Relaxed structures: Amm2 KNbO3(010) on Pm-3m SrTiO3(110)

1 cell of KNbO3(010) on 1 of SrTiO3(110), with [100] along [001]; the film is strained by −1.6% and −3.2% in the plane and +2.2% along its normal. The learned potential PET-MAD placed the film on the substrate, for up to three pairs of terminations. DFT then relaxed up to 6 Å on each side of the interface, with the rest of the substrate held and the rest of the film rigid, and the same atoms of each slab alone.

The interface (7 K, 7 Nb, 42 O, 7 Sr and 7 Ti atoms), relaxed in r2SCAN+rVV10:
70
Lattice="3.902 0 0 0 5.5182 0 0 0 53.76" pbc="T T F"
O 1.954 4.438 7.341
O 0.002 2.602 8.247
Sr 0.001 0.075 8.423
Ti 1.952 3.034 8.37
O 1.952 1.203 9.66
O 1.95 3.964 9.92
Ti 1.953 0.065 11.147
Sr 0.001 2.793 11.193
O 0 5.502 11.155
O 1.951 1.38 12.54
O 1.951 4.139 12.54
Sr 0 0 13.919
O 0 2.759 13.919
Ti 1.951 2.759 13.919
O 1.951 1.38 15.299
O 1.951 4.139 15.299
O 0 0 16.679
Ti 1.951 0 16.679
Sr 0 2.759 16.679
O 1.951 1.38 18.058
O 1.951 4.139 18.058
Sr 0 0 19.438
O 0 2.759 19.438
Ti 1.951 2.759 19.438
O 1.955 1.366 20.814
O 1.955 4.124 20.816
Ti 1.933 0.017 22.188
Sr 3.886 2.769 22.196
O 0.007 5.501 22.189
O 1.962 1.341 23.581
O 1.962 4.111 23.565
Sr 3.881 0.016 24.918
O 0.015 2.727 24.894
Ti 1.899 2.801 24.948
O 1.957 1.323 26.332
O 1.957 4.143 26.307
K 3.896 2.764 27.744
O 0.001 5.46 27.717
Nb 1.945 0.048 27.764
O 1.952 1.308 29.204
O 1.952 4.078 29.21
O 0 2.662 30.642
Nb 1.945 2.824 30.638
K 3.9 5.515 30.652
O 1.951 1.31 32.113
O 1.951 4.059 32.066
Nb 1.95 0.076 33.531
K 3.901 2.731 33.531
O 0 5.363 33.53
O 1.951 1.26 34.973
O 1.95 4.024 34.995
O 0 2.604 36.433
Nb 1.95 2.836 36.434
K 3.901 5.49 36.434
O 1.95 1.264 37.898
O 1.951 4.019 37.876
Nb 1.95 0.076 39.337
K 3.901 2.731 39.337
O 0 5.363 39.336
O 1.951 1.26 40.779
O 1.95 4.024 40.801
O 3.901 2.606 42.21
Nb 1.947 2.821 42.239
K 3.9 5.467 42.199
O 1.95 1.211 43.603
O 1.952 3.9 43.758
Nb 1.947 0.111 45.059
O 0.001 5.216 45.189
K 0.001 2.685 45.428
O 1.953 1.256 46.409

The strained slab of Amm2 KNbO3(010) alone (7 K, 7 Nb and 21 O atoms), relaxed in r2SCAN+rVV10:
35
Lattice="3.902 0 0 0 5.5182 0 0 0 33.6" pbc="T T F"
O 1.949 1.285 6.839
K 3.9 2.704 7.789
O 3.9 5.231 8.03
Nb 1.949 0.133 8.182
O 1.949 3.904 9.45
O 1.949 1.215 9.652
O 3.9 2.64 11.021
Nb 1.946 2.846 10.989
K 3.899 5.502 11.039
O 1.949 4.106 12.382
O 1.949 1.335 12.493
Nb 1.948 0.099 13.895
K 3.899 2.753 13.895
O 3.9 5.385 13.894
O 1.949 1.282 15.337
O 1.948 4.046 15.359
O 3.9 2.626 16.797
Nb 1.948 2.858 16.798
K 3.899 5.513 16.798
O 1.949 4.042 18.24
O 1.948 1.287 18.262
Nb 1.948 0.099 19.701
K 3.899 2.753 19.701
O 3.9 5.385 19.7
O 1.949 1.282 21.143
O 1.948 4.046 21.165
O 3.899 2.628 22.574
Nb 1.945 2.843 22.603
K 3.898 5.489 22.563
O 1.948 1.234 23.967
O 1.95 3.922 24.122
Nb 1.945 0.133 25.423
O 3.901 5.238 25.553
K 3.901 2.708 25.792
O 1.951 1.278 26.773
